Relaxed point defects in As2S3 (P-1)

Each is one defect in a periodic cell, named by the atoms that it adds and removes. Nearby atoms may have rearranged, and its site needn't be the most stable one. Unless it was free, the lattice is the bulk crystal's, which may come from another functional.

Pd in place of one As atom (As23PdS36, charge +3), loosely relaxed in r2SCAN+rVV10:
60
Lattice="5.7815 8.8072 -0.0087 2.4604 -6.6726 9.7195 9.0359 -2.1342 -9.7686" pbc="T T T"
S 12.686 6.005 -7.538
S 9.702 -0.334 -6.95
S 10.888 1.427 -7.05
As 13.302 3.99 -6.731
S 9.774 -4.222 -6.478
S 7.931 0.44 -6.37
Pd 10.791 0.243 -4.992
S 6.492 -2.674 -3.938
S 12.628 -2.588 -3.755
S 5.121 1.62 -3.672
S 11.076 1.955 -3.484
As 10.719 -1.538 -3.372
As 7.15 2.561 -3.274
As 10.227 6.909 -3.332
S 9.533 -3.415 -3.171
As 13.309 2.588 -3.133
S 8.137 0.595 -2.566
S 9.526 4.907 -2.506
S 13.825 0.647 -2.127
As 7.656 -2.806 -2.014
As 13.365 -3.253 -1.653
As 4.334 1.148 -1.589
As 7.564 5.56 -1.61
As 15.975 1.009 -1.512
As 9.966 1.318 -1.495
S 12.466 -5.282 -1.267
S 4.933 -1.015 -1.284
S 13.014 3.864 -1.278
S 10.717 -0.793 -1.242
S 6.935 3.427 -1.182
S 10.462 -3.546 1.04
S 4.544 -3.629 1.118
S 6.579 0.834 1.102
S 12.523 1.117 1.143
S 4.331 4.986 1.069
As 9.432 -5.529 1.295
As 1.247 -1.058 1.441
As 13.031 -1.082 1.402
As 7.204 -1.317 1.473
As 3.889 2.866 1.7
As 9.713 3.072 1.677
S 3.344 -0.683 1.842
S 9.205 -0.598 2.274
S 7.704 -4.797 2.505
S 7.704 3.708 2.487
As 4.198 -2.539 3.072
As 10.127 -2.521 3.073
As 6.923 1.696 3.185
As 6.941 -6.847 3.261
S 12.197 -1.64 3.448
S 6.221 -1.678 3.519
S 4.852 2.562 3.711
S 10.636 2.688 3.727
S 9.139 -0.672 6.052
S 7.632 3.618 6.155
As 7.046 0.1 6.444
As 3.891 -4.254 6.55
S 6.21 -1.905 7.181
S 4.712 -6.157 7.481
S 7.264 0.917 8.543

Pd in place of one As atom (As23PdS36, charge -3), loosely relaxed in r2SCAN+rVV10:
60
Lattice="5.7815 8.8072 -0.0087 2.4604 -6.6726 9.7195 9.0359 -2.1342 -9.7686" pbc="T T T"
S 9.974 -1.173 -8.589
S 12.584 6.539 -7.643
S 11.087 1.796 -7.346
As 10.303 -0.158 -6.559
S 8.248 0.767 -6.147
S 9.711 -3.571 -5.957
As 13.162 5.176 -5.858
S 7.17 -1.931 -4.411
S 12.341 -2.798 -3.675
S 10.859 1.583 -3.71
S 5.1 1.459 -3.643
As 10.208 -2.005 -3.182
As 12.909 2.489 -3.165
As 7.074 2.435 -3.091
As 10.507 6.23 -2.972
Pd 6.975 -3.419 -2.637
S 13.773 0.429 -2.435
S 9.338 -3.822 -2.336
S 7.991 0.518 -2.31
S 9.319 4.521 -1.979
As 13.261 -3.257 -1.685
As 15.737 1.134 -1.651
As 4.237 0.904 -1.6
As 10.042 1.218 -1.623
As 7.349 5.415 -1.418
S 12.687 -5.43 -1.21
S 5.024 -1.164 -1.177
S 10.661 -0.899 -1.17
S 12.543 3.481 -1.232
S 6.471 3.365 -1.1
S 10.328 -3.379 1.071
S 12.243 0.981 1.064
S 4.528 5.479 1.135
S 4.622 -3.463 1.172
S 6.674 0.9 1.168
As 13.102 -1.092 1.424
As 9.791 -5.547 1.524
As 4.061 3.421 1.451
As 7.335 -1.206 1.604
As 9.755 3.216 1.554
As 1.403 -1.213 1.695
S 7.802 -4.942 2.417
S 3.491 -0.567 2.374
S 7.77 3.898 2.382
S 9.274 -0.519 2.536
As 12.719 1.866 3.116
As 4.315 -2.507 3.212
As 10.243 -2.495 3.156
As 6.924 1.94 3.217
S 12.275 -1.559 3.53
S 6.382 -1.663 3.635
S 4.912 2.775 3.596
S 10.677 2.773 3.594
S 7.645 3.732 6.071
S 9.129 -0.738 6.162
As 3.941 -4.307 6.546
As 7.086 0.187 6.497
S 6.185 -1.782 7.178
S 4.686 -6.35 7.278
S 7.37 1.144 8.551

Pd in place of one As atom (As23PdS36, charge -2, atomic moments summing to 0.8 μB), loosely relaxed in r2SCAN+rVV10:
60
Lattice="5.7815 8.8072 -0.0087 2.4604 -6.6726 9.7195 9.0359 -2.1342 -9.7686" pbc="T T T"
S 12.505 6.126 -7.432
Pd 9.688 0.061 -7.173
S 11.122 1.935 -7.208
As 13.463 4.183 -6.685
S 9.654 -3.594 -6.262
S 7.964 0.891 -5.805
S 6.594 -2.778 -3.696
S 12.395 -2.772 -3.691
S 5.175 1.605 -3.655
S 10.958 1.555 -3.711
As 10.343 -1.866 -3.319
As 13.019 2.403 -3.268
As 7.234 2.476 -3.245
As 10.333 6.891 -3.248
S 9.504 -3.857 -2.586
S 9.516 4.919 -2.453
S 8.058 0.538 -2.376
S 13.815 0.47 -2.358
As 7.542 -3.236 -1.666
As 13.285 -3.223 -1.633
As 4.265 1.179 -1.602
As 10.092 1.182 -1.63
As 7.523 5.591 -1.61
As 15.832 1.117 -1.538
S 12.653 -5.346 -1.168
S 4.87 -0.968 -1.179
S 10.627 -0.987 -1.227
S 12.746 3.428 -1.236
S 6.909 3.471 -1.173
S 1.245 0.889 0.785
S 4.837 5.314 1.099
S 4.591 -3.464 1.214
S 10.268 -3.495 1.168
S 12.289 0.896 1.176
S 6.621 0.973 1.169
As 1.657 -1.16 1.461
As 7.235 -1.165 1.591
As 12.93 -1.242 1.606
As 9.715 3.214 1.632
As 3.878 3.289 1.599
As 9.774 -5.663 1.812
S 7.544 -4.902 2.264
S 9.239 -0.523 2.372
S 3.568 -0.511 2.489
S 7.748 3.908 2.469
As 6.902 -6.827 3.173
As 10.008 -2.532 3.185
As 6.908 1.934 3.223
As 4.336 -2.482 3.255
S 4.865 2.758 3.64
S 12.066 -1.656 3.673
S 6.414 -1.632 3.669
S 10.579 2.712 3.666
S 9.098 -0.652 6.033
S 7.62 3.752 6.146
As 3.893 -4.168 6.533
As 7.05 0.209 6.487
S 4.768 -6.15 7.204
S 6.199 -1.773 7.232
S 7.405 1.102 8.553

Pd in place of one As atom (As23PdS36, atomic moments summing to 0.7 μB), loosely relaxed in r2SCAN+rVV10:
60
Lattice="5.7815 8.8072 -0.0087 2.4604 -6.6726 9.7195 9.0359 -2.1342 -9.7686" pbc="T T T"
S 12.352 6.334 -7.655
S 10.875 1.556 -7.236
Pd 9.88 -0.482 -7.128
As 13.318 4.563 -6.673
S 9.497 -2.903 -6.467
S 8.111 0.602 -5.964
S 12.473 -2.771 -3.691
S 6.592 -2.727 -3.726
S 5.203 1.586 -3.658
S 10.977 1.623 -3.668
As 10.436 -1.824 -3.332
As 7.262 2.465 -3.245
As 13.033 2.478 -3.207
As 10.323 6.896 -3.244
S 9.526 -3.813 -2.705
S 9.557 4.901 -2.471
S 8.072 0.513 -2.403
S 13.823 0.527 -2.32
As 7.608 -3.149 -1.721
As 13.311 -3.21 -1.613
As 4.287 1.182 -1.616
As 10.075 1.195 -1.617
As 7.57 5.561 -1.629
As 15.855 1.142 -1.55
S 4.861 -0.972 -1.173
S 10.659 -0.969 -1.236
S 6.943 3.436 -1.189
S 12.77 3.542 -1.209
S 12.644 -5.329 -1.145
S 1.599 0.782 0.697
S 12.144 1.024 1.128
S 4.645 -3.579 1.212
S 10.238 -3.531 1.166
S 4.508 5.412 1.25
S 6.584 0.991 1.255
As 12.786 -1.126 1.435
As 1.803 -1.325 1.478
As 7.222 -1.164 1.608
As 9.618 3.163 1.643
As 3.88 3.249 1.709
As 9.663 -5.676 1.766
S 9.24 -0.533 2.371
S 7.63 -4.954 2.484
S 3.661 -0.67 2.536
S 7.668 3.951 2.501
As 10.027 -2.521 3.178
As 12.562 1.893 3.201
As 4.454 -2.652 3.285
As 6.855 1.971 3.292
S 12.108 -1.634 3.542
S 6.489 -1.728 3.692
S 10.507 2.734 3.7
S 4.778 2.767 3.74
S 9.117 -0.659 6.049
S 7.623 3.771 6.14
As 7.069 0.189 6.521
As 3.891 -4.143 6.559
S 4.772 -6.134 7.197
S 6.251 -1.788 7.323
S 7.434 1.124 8.568

Pd in place of one As atom (As23PdS36, charge +2, atomic moments summing to 0.7 μB), loosely relaxed in r2SCAN+rVV10:
60
Lattice="5.7815 8.8072 -0.0087 2.4604 -6.6726 9.7195 9.0359 -2.1342 -9.7686" pbc="T T T"
S 12.626 5.927 -7.446
S 9.772 -0.528 -7.056
S 11.161 1.77 -6.848
As 13.324 3.909 -6.688
S 7.96 0.142 -6.479
S 9.729 -4.192 -6.284
Pd 10.781 0.259 -5.116
S 6.506 -2.65 -3.908
S 12.586 -2.621 -3.783
S 5.122 1.61 -3.681
S 11.025 1.94 -3.566
As 10.666 -1.556 -3.438
As 7.156 2.528 -3.283
As 10.231 6.929 -3.325
As 13.258 2.584 -3.198
S 9.534 -3.454 -3.026
S 8.122 0.563 -2.555
S 9.512 4.923 -2.529
S 13.809 0.641 -2.207
As 7.619 -2.85 -1.956
As 13.318 -3.252 -1.673
As 15.95 1.042 -1.578
As 4.293 1.168 -1.598
As 7.54 5.568 -1.641
As 9.982 1.303 -1.549
S 12.476 -5.305 -1.29
S 4.889 -0.99 -1.265
S 10.748 -0.79 -1.306
S 12.959 3.803 -1.303
S 6.944 3.42 -1.208
S 10.579 -3.618 1.087
S 4.459 -3.515 1.079
S 6.592 0.836 1.109
S 12.547 1.034 1.114
S 4.547 4.995 1.094
As 9.533 -5.604 1.264
As 7.143 -1.333 1.48
As 13.002 -1.171 1.459
As 9.745 3.143 1.605
As 1.106 -0.806 1.741
As 3.884 2.954 1.824
S 3.286 -0.491 2.055
S 9.186 -0.673 2.228
S 7.766 -4.857 2.424
S 7.748 3.712 2.463
As 10.1 -2.573 3.074
As 4.093 -2.451 3.052
As 6.97 -6.87 3.209
As 7.003 1.696 3.181
S 6.167 -1.68 3.526
S 12.113 -1.604 3.508
S 10.682 2.724 3.645
S 4.983 2.571 3.776
S 9.098 -0.699 6.016
S 7.624 3.64 6.087
As 7.023 0.101 6.442
As 3.882 -4.234 6.5
S 6.198 -1.886 7.219
S 4.699 -6.148 7.408
S 7.289 0.97 8.524

Fe in place of one As atom (As23FeS36, charge -1, atomic moments summing to 3.7 μB), loosely relaxed in r2SCAN+rVV10:
60
Lattice="5.7815 8.8072 -0.0087 2.4604 -6.6726 9.7195 9.0359 -2.1342 -9.7686" pbc="T T T"
S 10.001 -1.235 -8.829
S 12.506 6.132 -7.381
S 11.182 1.987 -7.199
Fe 9.872 0.157 -7.061
As 13.441 4.19 -6.611
S 9.653 -3.643 -6.16
S 7.962 0.624 -5.959
S 6.612 -2.8 -3.684
S 12.408 -2.789 -3.682
S 5.188 1.615 -3.657
S 10.92 1.551 -3.687
As 10.354 -1.905 -3.28
As 12.978 2.434 -3.285
As 7.255 2.456 -3.222
As 10.348 6.868 -3.234
S 9.508 -3.889 -2.54
S 13.816 0.479 -2.462
S 8.049 0.497 -2.378
S 9.542 4.903 -2.421
As 7.536 -3.256 -1.646
As 13.306 -3.215 -1.625
As 4.286 1.18 -1.605
As 10.07 1.153 -1.608
As 15.808 1.155 -1.632
As 7.543 5.572 -1.602
S 12.678 -5.342 -1.173
S 4.895 -0.962 -1.186
S 10.651 -1.002 -1.205
S 6.938 3.436 -1.171
S 12.729 3.402 -1.23
S 4.844 5.364 1.142
S 10.317 -3.512 1.176
S 4.561 -3.406 1.195
S 12.318 0.889 1.18
S 6.637 0.965 1.158
As 7.22 -1.18 1.588
As 12.953 -1.246 1.605
As 1.572 -1.134 1.562
As 9.75 3.248 1.604
As 3.956 3.318 1.597
As 9.693 -5.662 1.683
S 7.596 -4.913 2.278
S 9.233 -0.542 2.368
S 7.768 3.899 2.44
S 3.524 -0.449 2.476
As 6.888 -6.846 3.182
As 10.013 -2.523 3.188
As 4.301 -2.434 3.243
As 6.941 1.928 3.207
S 4.897 2.775 3.628
S 6.385 -1.618 3.665
S 12.063 -1.648 3.672
S 10.597 2.761 3.659
S 9.119 -0.673 6.053
S 7.657 3.769 6.081
As 3.927 -4.169 6.536
As 7.062 0.202 6.473
S 4.765 -6.153 7.26
S 6.232 -1.771 7.262
S 7.392 1.145 8.516

Fe in place of one As atom (As23FeS36, charge +1, atomic moments summing to 3.7 μB), relaxed in r2SCAN+rVV10:
60
Lattice="5.7815 8.8072 -0.0087 2.4604 -6.6726 9.7195 9.0359 -2.1342 -9.7686" pbc="T T T"
S 12.549 6.211 -7.607
Fe 9.981 -0.861 -6.862
S 11.153 1.021 -6.789
As 13.364 4.375 -6.579
S 9.71 -3.35 -6.386
S 8.202 0.188 -6.067
S 6.435 -2.619 -3.753
S 12.392 -2.687 -3.748
S 5.074 1.638 -3.658
S 10.772 1.668 -3.522
As 10.361 -1.75 -3.384
As 7.152 2.444 -3.196
As 12.859 2.482 -3.172
As 10.167 6.974 -3.221
S 9.367 -3.753 -2.924
S 9.442 4.968 -2.452
S 7.93 0.484 -2.338
S 13.643 0.541 -2.274
As 7.523 -3.069 -1.803
As 13.218 -3.152 -1.671
As 15.699 1.15 -1.566
As 4.13 1.276 -1.619
As 7.431 5.583 -1.641
As 9.916 1.136 -1.478
S 12.465 -5.245 -1.225
S 10.523 -1.047 -1.232
S 4.695 -0.867 -1.153
S 6.846 3.448 -1.173
S 12.686 3.636 -1.215
S 1.224 0.916 0.741
S 12.381 1.086 1.149
S 4.702 -3.319 1.178
S 6.889 1.008 1.189
S 10.688 -3.695 1.287
As 1.783 -1.178 1.322
S 4.424 5.223 1.324
As 12.935 -1.094 1.464
As 7.372 -1.178 1.57
As 9.84 3.35 1.576
As 9.788 -5.736 1.66
As 4.078 2.994 1.848
S 9.432 -0.64 2.323
S 3.604 -0.39 2.399
S 7.849 3.983 2.448
S 7.88 -4.895 2.51
As 6.941 -6.845 3.233
As 10.239 -2.573 3.222
As 4.438 -2.384 3.23
As 7.217 1.946 3.244
S 6.506 -1.574 3.647
S 12.268 -1.609 3.585
S 10.692 2.887 3.64
S 5.126 2.634 3.803
S 9.031 -0.649 6.021
S 7.464 3.783 6.125
As 3.722 -4.097 6.512
As 6.977 0.209 6.472
S 4.602 -6.066 7.244
S 6.128 -1.767 7.233
S 7.277 1.118 8.537

Fe in place of one As atom (As23FeS36, charge +3), loosely relaxed in r2SCAN+rVV10:
60
Lattice="5.7815 8.8072 -0.0087 2.4604 -6.6726 9.7195 9.0359 -2.1342 -9.7686" pbc="T T T"
S 9.586 -1.795 -8.017
S 13.494 6.359 -7.429
S 11.073 1.904 -7.26
As 13.824 4.264 -6.305
S 10.174 -4.32 -5.86
S 8.237 0.946 -5.946
As 10.415 0.326 -5.783
S 10.523 1.891 -3.853
S 6.291 -2.741 -3.807
S 12.167 -2.758 -3.436
As 12.711 2.538 -3.366
As 6.712 2.622 -3.281
As 10.026 6.983 -3.35
As 10.067 -1.934 -3.231
S 9.132 4.984 -2.714
S 7.583 0.585 -2.63
S 9.16 -3.865 -2.477
S 13.361 0.57 -2.475
As 9.498 1.253 -1.753
As 7.131 -3.159 -1.741
As 15.283 1.323 -1.562
As 7.285 5.634 -1.587
As 3.965 1.142 -1.521
As 12.985 -3.254 -1.368
S 12.281 3.488 -1.379
S 10.248 -0.794 -1.259
S 4.593 -1.016 -1.246
S 6.632 3.496 -1.181
S 12.378 -5.41 -1.022
S 15.932 -0.791 -0.948
S 10.408 -3.389 0.905
Fe 14.67 -1.353 0.875
S 4.878 -3.559 1.12
S 6.896 0.825 1.119
S 12.898 0.159 1.157
S 4.628 5.714 1.235
As 10.229 -5.598 1.533
As 10.05 3.085 1.452
As 4.02 3.42 1.547
As 7.669 -1.273 1.561
As 1.84 -1.617 1.801
S 8.037 -5.157 1.948
S 13.027 -1.354 2.517
S 3.737 -0.604 2.466
S 9.643 -0.523 2.475
S 8.127 3.737 2.457
As 10.806 -2.417 2.861
As 7.394 -6.989 3.02
As 7.089 1.835 3.146
As 4.706 -2.58 3.181
S 11.083 2.484 3.415
S 5.059 2.935 3.481
S 6.765 -1.774 3.596
S 7.127 -4.953 6.103
S 8.685 -0.428 6.204
S 7.288 3.724 6.224
As 3.581 -4.222 6.673
As 6.608 0.228 6.708
S 4.367 -6.17 7.514
S 5.935 -1.746 7.546

Fe in place of one As atom (As23FeS36, charge -3, atomic moments summing to 2 μB), loosely relaxed in r2SCAN+rVV10:
60
Lattice="5.7815 8.8072 -0.0087 2.4604 -6.6726 9.7195 9.0359 -2.1342 -9.7686" pbc="T T T"
S 9.804 -1.117 -8.593
S 12.513 6.092 -7.488
S 10.787 2.049 -7.35
Fe 9.211 0.499 -7.128
As 13.296 4.129 -6.642
S 9.526 -3.791 -6.114
S 7.877 -0.174 -5.508
As 7.608 1.518 -4.077
S 5.286 1.404 -3.895
S 6.62 -2.805 -3.677
S 12.461 -2.804 -3.652
S 10.96 1.657 -3.701
As 4.58 -1.889 -3.184
As 10.439 -1.809 -3.214
As 13.015 2.515 -3.244
S 13.908 0.54 -2.503
S 9.557 -3.769 -2.412
S 9.626 4.96 -2.389
S 8.185 0.198 -2.264
As 4.544 1.311 -1.746
As 7.518 -3.183 -1.629
As 13.408 -3.188 -1.611
As 10.078 1.223 -1.606
As 15.889 1.165 -1.598
As 7.566 5.33 -1.47
S 7.274 3.221 -1.265
S 4.978 -0.857 -1.179
S 10.988 -0.835 -1.228
S 12.772 3.456 -1.186
S 12.727 -5.29 -1.14
S 10.179 -3.059 1.058
S 12.424 0.997 1.083
S 4.652 5.225 1.136
S 4.483 -3.458 1.157
S 6.46 1.01 1.223
As 10.016 -5.333 1.29
As 12.912 -1.174 1.548
As 1.362 -1.069 1.599
As 7.163 -1.097 1.644
As 3.624 3.255 1.627
As 9.69 3.198 1.655
S 7.891 -4.87 2.288
S 3.379 -0.488 2.477
S 9.087 -0.34 2.542
S 7.723 3.9 2.548
As 7.083 -6.781 3.114
As 4.192 -2.469 3.195
As 10.01 -2.341 3.187
As 6.74 1.974 3.266
S 12.056 -1.449 3.64
S 10.746 2.858 3.637
S 6.263 -1.647 3.668
S 4.675 2.824 3.654
S 9.211 -0.681 6.106
S 7.754 3.807 6.124
As 7.19 0.16 6.471
As 4.014 -4.115 6.573
S 6.334 -1.789 7.312
S 4.9 -6.034 7.37
S 7.477 1.159 8.516

Fe in place of one As atom (As23FeS36, charge -2, atomic moments summing to 2.9 μB), loosely relaxed in r2SCAN+rVV10:
60
Lattice="5.7815 8.8072 -0.0087 2.4604 -6.6726 9.7195 9.0359 -2.1342 -9.7686" pbc="T T T"
S 9.993 -1.243 -8.813
S 11.136 2.016 -7.411
S 12.492 6.154 -7.341
Fe 9.747 0.284 -7.174
As 13.411 4.182 -6.629
S 9.621 -3.662 -6.136
S 7.911 0.621 -5.891
S 6.637 -2.84 -3.65
S 10.96 1.544 -3.736
S 5.208 1.619 -3.674
S 12.404 -2.807 -3.646
As 10.345 -1.924 -3.262
As 13.012 2.425 -3.304
As 7.275 2.452 -3.244
As 10.376 6.852 -3.23
S 9.523 -3.898 -2.473
S 13.849 0.463 -2.485
S 8.072 0.499 -2.391
S 9.55 4.903 -2.394
As 10.097 1.17 -1.651
As 7.531 -3.299 -1.593
As 13.296 -3.25 -1.585
As 4.301 1.187 -1.62
As 15.831 1.152 -1.631
As 7.539 5.554 -1.575
S 12.708 -5.396 -1.174
S 4.921 -0.951 -1.194
S 10.67 -0.976 -1.209
S 12.765 3.342 -1.221
S 6.955 3.41 -1.166
S 4.881 5.406 1.117
S 10.355 -3.457 1.161
S 4.476 -3.37 1.211
S 6.595 0.916 1.185
S 12.283 0.886 1.184
As 3.972 3.359 1.534
As 7.198 -1.221 1.65
As 12.938 -1.225 1.637
As 1.55 -1.133 1.582
As 9.741 3.257 1.629
As 9.973 -5.708 1.679
S 7.535 -4.829 2.131
S 9.197 -0.563 2.429
S 7.727 3.876 2.428
S 3.486 -0.443 2.534
As 6.931 -6.686 3.109
As 10.022 -2.57 3.187
As 6.902 1.917 3.216
As 4.244 -2.438 3.277
S 4.857 2.793 3.592
S 6.333 -1.63 3.717
S 12.05 -1.629 3.703
S 10.571 2.762 3.666
S 9.119 -0.697 6.071
S 7.679 3.761 6.073
As 3.95 -4.179 6.513
As 7.067 0.19 6.491
S 4.793 -6.165 7.232
S 6.231 -1.775 7.299
S 7.427 1.152 8.521

Fe in place of one As atom (As23FeS36, atomic moments summing to 4.4 μB), loosely relaxed in r2SCAN+rVV10:
60
Lattice="5.7815 8.8072 -0.0087 2.4604 -6.6726 9.7195 9.0359 -2.1342 -9.7686" pbc="T T T"
S 9.976 -1.237 -8.959
S 12.569 6.176 -7.553
Fe 10.125 -0.693 -6.779
S 11.304 1.242 -6.736
As 13.39 4.296 -6.584
S 9.693 -3.505 -6.308
S 8.219 0.282 -6.024
S 6.459 -2.655 -3.753
S 12.35 -2.684 -3.722
S 5.099 1.671 -3.672
S 10.748 1.634 -3.493
As 10.311 -1.778 -3.335
As 10.193 6.975 -3.26
As 7.171 2.463 -3.19
As 12.832 2.471 -3.189
S 9.369 -3.786 -2.815
S 9.436 4.981 -2.48
S 7.917 0.499 -2.322
S 13.64 0.523 -2.328
As 7.485 -3.105 -1.771
As 13.218 -3.189 -1.67
As 7.434 5.625 -1.66
As 15.691 1.139 -1.591
As 4.14 1.267 -1.641
As 9.906 1.13 -1.443
S 12.499 -5.286 -1.227
S 10.509 -1.059 -1.191
S 4.742 -0.87 -1.199
S 6.842 3.495 -1.18
S 12.652 3.596 -1.215
S 6.931 0.986 1.143
S 4.64 -3.229 1.184
S 12.388 1.039 1.157
S 10.676 -3.702 1.251
S 4.611 5.229 1.291
As 1.612 -1.154 1.361
As 12.97 -1.132 1.495
As 7.373 -1.199 1.553
As 9.884 3.406 1.575
As 9.839 -5.769 1.692
As 4.117 3.04 1.834
S 9.426 -0.674 2.335
S 7.882 -4.9 2.437
S 3.462 -0.302 2.389
S 7.879 3.948 2.453
As 6.978 -6.835 3.213
As 10.244 -2.621 3.196
As 4.357 -2.282 3.23
As 7.275 1.893 3.215
S 12.257 -1.641 3.597
S 6.446 -1.518 3.623
S 10.736 2.909 3.623
S 5.202 2.576 3.77
S 9.003 -0.634 6.005
S 7.472 3.762 6.1
As 6.94 0.216 6.443
As 3.726 -4.122 6.491
S 4.637 -6.081 7.187
S 6.115 -1.781 7.189
S 7.222 1.092 8.517

Fe in place of one As atom (As23FeS36, charge +2, atomic moments summing to 3 μB), loosely relaxed in r2SCAN+rVV10:
60
Lattice="5.7815 8.8072 -0.0087 2.4604 -6.6726 9.7195 9.0359 -2.1342 -9.7686" pbc="T T T"
S 9.817 -1.225 -8.6
S 10.889 1.642 -7.231
As 12.982 4.35 -7.024
As 10.01 -0.324 -6.51
S 9.205 -3.719 -6.279
S 7.975 0.583 -6.137
S 6.743 -2.692 -3.758
S 12.644 -2.713 -3.567
S 5.369 1.551 -3.586
S 11.037 1.563 -3.489
As 4.689 -1.879 -3.249
As 13.093 2.521 -3.165
As 10.644 -1.85 -3.059
As 7.441 2.349 -3.134
S 9.678 -3.796 -2.514
S 9.695 4.922 -2.536
S 13.947 0.564 -2.366
S 8.243 0.405 -2.179
As 7.666 -3.096 -1.713
As 7.705 5.551 -1.669
As 4.411 1.176 -1.553
As 15.983 1.178 -1.611
As 13.528 -3.248 -1.521
As 10.203 1.231 -1.416
S 4.964 -0.985 -1.16
S 12.843 3.59 -1.167
S 12.799 -5.335 -1.107
S 7.142 3.419 -1.138
S 10.947 -0.937 -0.861
S 10.14 -3.595 0.906
Fe 12.601 -0.79 0.938
S 4.484 5.13 0.998
S 11.998 1.308 1.144
S 4.431 -3.436 1.219
S 6.519 0.976 1.273
S 14.756 -0.571 1.41
As 9.486 -5.687 1.544
As 1.374 -1.237 1.575
As 7.073 -1.197 1.63
As 3.827 3.07 1.702
As 9.6 3.252 1.71
S 9.122 -0.566 2.347
S 7.619 -4.868 2.506
S 7.601 3.917 2.513
S 3.275 -0.552 2.596
As 10.131 -2.522 2.905
S 12.2 -1.689 2.939
As 4.188 -2.518 3.294
As 6.812 1.939 3.326
As 12.512 1.979 3.25
S 6.246 -1.648 3.701
S 4.753 2.764 3.765
S 10.493 2.842 3.785
S 9.246 -0.738 5.991
S 7.773 3.832 6.106
As 7.221 0.148 6.463
As 4.053 -4.138 6.586
S 4.863 -6.122 7.334
S 6.419 -1.803 7.321
S 7.593 1.152 8.484

Mn in place of one As atom (As23MnS36, charge +4, atomic moments summing to 3.6 μB), loosely relaxed in r2SCAN+rVV10:
60
Lattice="5.7815 8.8072 -0.0087 2.4604 -6.6726 9.7195 9.0359 -2.1342 -9.7686" pbc="T T T"
S 9.992 -1.341 -8.596
S 11.014 1.632 -7.408
S 12.562 6.103 -7.421
As 10.187 -0.305 -6.57
As 13.326 4.134 -6.579
S 9.608 -3.885 -6.059
S 8.135 0.54 -6.109
S 10.911 1.609 -3.773
S 12.399 -2.689 -3.683
S 6.643 -2.545 -3.735
S 5.144 1.773 -3.687
As 12.964 2.44 -3.332
As 10.337 -1.862 -3.247
As 4.576 -1.795 -3.178
As 7.194 2.634 -3.214
S 8.016 0.651 -2.476
S 9.532 -3.839 -2.429
S 13.784 0.522 -2.445
S 9.576 5.038 -2.408
Mn 7.487 -3.297 -1.856
As 10.033 1.276 -1.689
As 13.272 -3.132 -1.612
As 15.776 1.235 -1.645
As 4.249 1.342 -1.64
As 7.57 5.697 -1.56
S 12.605 3.513 -1.3
S 12.602 -5.257 -1.212
S 10.542 -0.892 -1.202
S 4.87 -0.803 -1.154
S 6.981 3.555 -1.134
S 4.549 -3.55 1.133
S 10.42 -3.483 1.148
S 12.38 0.912 1.096
S 6.61 0.843 1.185
S 4.579 5.283 1.153
As 9.799 -5.626 1.534
As 13.008 -1.226 1.535
As 7.297 -1.273 1.587
As 4.005 3.136 1.578
As 9.734 3.11 1.572
As 1.528 -1.344 1.684
S 7.767 -4.979 2.283
S 7.757 3.789 2.437
S 9.258 -0.59 2.468
S 3.493 -0.675 2.573
As 12.712 1.887 3.128
As 4.398 -2.659 3.22
As 10.148 -2.553 3.207
As 6.892 1.837 3.227
S 6.445 -1.787 3.644
S 12.183 -1.637 3.623
S 10.665 2.721 3.618
S 4.842 2.684 3.656
S 9.154 -0.578 6.087
S 7.586 3.831 6.051
As 3.83 -4.063 6.493
As 7.106 0.26 6.519
S 4.739 -6.021 7.221
S 6.226 -1.681 7.333
S 7.403 1.252 8.555

Mn in place of one As atom (As23MnS36, charge +2, atomic moments summing to 2.3 μB), loosely relaxed in r2SCAN+rVV10:
60
Lattice="5.7815 8.8072 -0.0087 2.4604 -6.6726 9.7195 9.0359 -2.1342 -9.7686" pbc="T T T"
S 9.895 -1.299 -8.935
S 12.49 6.164 -7.54
S 11.171 1.04 -6.888
Mn 10.263 -1.001 -6.749
As 13.285 4.291 -6.547
S 9.651 -3.539 -6.342
S 8.39 0.084 -6.095
S 9.795 4.934 -6.098
S 6.492 -2.638 -3.735
S 12.436 -2.638 -3.717
S 10.823 1.765 -3.606
As 10.395 -1.726 -3.392
As 4.458 -1.819 -3.204
As 12.911 2.547 -3.204
As 7.078 2.581 -3.242
S 9.452 -3.711 -2.822
S 7.951 0.609 -2.535
S 9.459 5.014 -2.385
S 13.663 0.58 -2.347
As 7.565 -3.044 -1.762
As 13.24 -3.156 -1.639
As 15.702 1.219 -1.625
As 4.176 1.291 -1.612
As 9.908 1.264 -1.593
As 7.427 5.65 -1.643
S 10.519 -0.905 -1.274
S 12.544 -5.271 -1.216
S 4.864 -0.817 -1.185
S 6.851 3.508 -1.179
S 12.752 3.653 -1.209
S 6.966 0.913 1.136
S 4.599 -3.158 1.237
S 12.286 0.992 1.178
S 10.627 -3.775 1.252
As 1.564 -1.235 1.313
S 4.407 5.219 1.315
As 12.905 -1.174 1.503
As 7.354 -1.27 1.613
As 9.856 3.455 1.555
As 9.868 -5.862 1.682
As 4.11 2.979 1.79
S 3.335 -0.257 2.386
S 7.809 3.944 2.368
S 9.392 -0.777 2.463
S 7.963 -5.03 2.561
As 10.252 -2.731 3.24
As 7.239 1.907 3.189
As 12.656 1.878 3.234
As 4.3 -2.268 3.304
S 10.683 2.929 3.616
S 6.37 -1.49 3.677
S 5.143 2.541 3.748
S 7.49 -4.945 6.032
S 9.041 -0.602 6.018
S 7.525 3.799 6.08
As 3.789 -4.122 6.52
As 6.977 0.263 6.477
S 4.654 -6.09 7.288
S 6.171 -1.713 7.276
S 7.278 1.188 8.533
